Relaxed crystal structures

YZr4N4 (I4/m), relaxed in r2SCAN+rVV10:
{"group": "I4/m", "cell": {"a": 7.407, "c": 4.565}, "sites": [["Y", "2a", 0, 0, 0], ["Zr", "8h", 0.1851, 0.3891, 0], ["N", "8h", 0.1015, 0.6921, 0]]}

Zr4BN2 (Cmcm), relaxed in r2SCAN+rVV10:
{"group": "Cmcm", "cell": {"a": 3.32, "b": 10.717, "c": 11.154}, "sites": [["Zr", "4a", 0, 0, 0], ["Zr", "4c", 0, 0.4449, 0.25], ["Zr", "8f", 0, 0.2703, 0.6154], ["B", "4c", 0, 0.108, 0.25], ["N", "8f", 0, 0.3651, 0.0635]]}

Zr4BN2 (C2/m), relaxed in r2SCAN+rVV10:
{"group": "C2/m", "cell": {"a": 11.089, "b": 3.328, "c": 5.661, "beta": 99.85}, "sites": [["Zr", "4i", 0.1288, 0, 0.3834], ["Zr", "4i", 0.3648, 0, 0.1271], ["N", "4i", 0.2461, 0, 0.7491], ["B", "2d", 0, 0.5, 0.5]]}

GaZr4N3 (P63/mmc), relaxed in r2SCAN+rVV10:
{"group": "P6_3/mmc", "cell": {"a": 3.242, "c": 24.573}, "sites": [["Ga", "2c", "1/3", "2/3", 0.25], ["Zr", "4e", 0, 0, 0.1592], ["Zr", "4f", "1/3", "2/3", 0.0554], ["N", "2a", 0, 0, 0], ["N", "4f", "1/3", "2/3", 0.607]]}

YZr4N6 (Cmcm), relaxed in r2SCAN+rVV10:
{"group": "Cmcm", "cell": {"a": 3.198, "b": 10.698, "c": 16.307}, "sites": [["Y", "4c", 0, 0.1496, 0.25], ["Zr", "8f", 0, 0.1062, 0.6381], ["Zr", "8f", 0, 0.3692, 0.5482], ["N", "4a", 0, 0, 0], ["N", "4c", 0, 0.8066, 0.25], ["N", "8f", 0, 0.2716, 0.0821], ["N", "8f", 0, 0.4649, 0.6598]]}

YZr4N6 (C2/m), relaxed in r2SCAN+rVV10:
{"group": "C2/m", "cell": {"a": 5.629, "b": 9.871, "c": 5.596, "beta": 109.62}, "sites": [["Y", "2c", 0, 0, 0.5], ["Zr", "4g", 0, 0.1684, 0], ["Zr", "4h", 0, 0.6607, 0.5], ["N", "4i", 0.2446, 0, 0.2522], ["N", "8j", 0.2606, 0.3151, 0.2564]]}

Zr3TiN4 (R-3m), relaxed in r2SCAN+rVV10:
{"group": "R-3m", "cell": {"a": 3.182, "c": 31.094}, "sites": [["Zr", "3a", 0, 0, 0], ["Zr", "6c", 0, 0, 0.2471], ["Ti", "3b", 0, 0, 0.5], ["N", "6c", 0, 0, 0.1289], ["N", "6c", 0, 0, 0.3766]]}
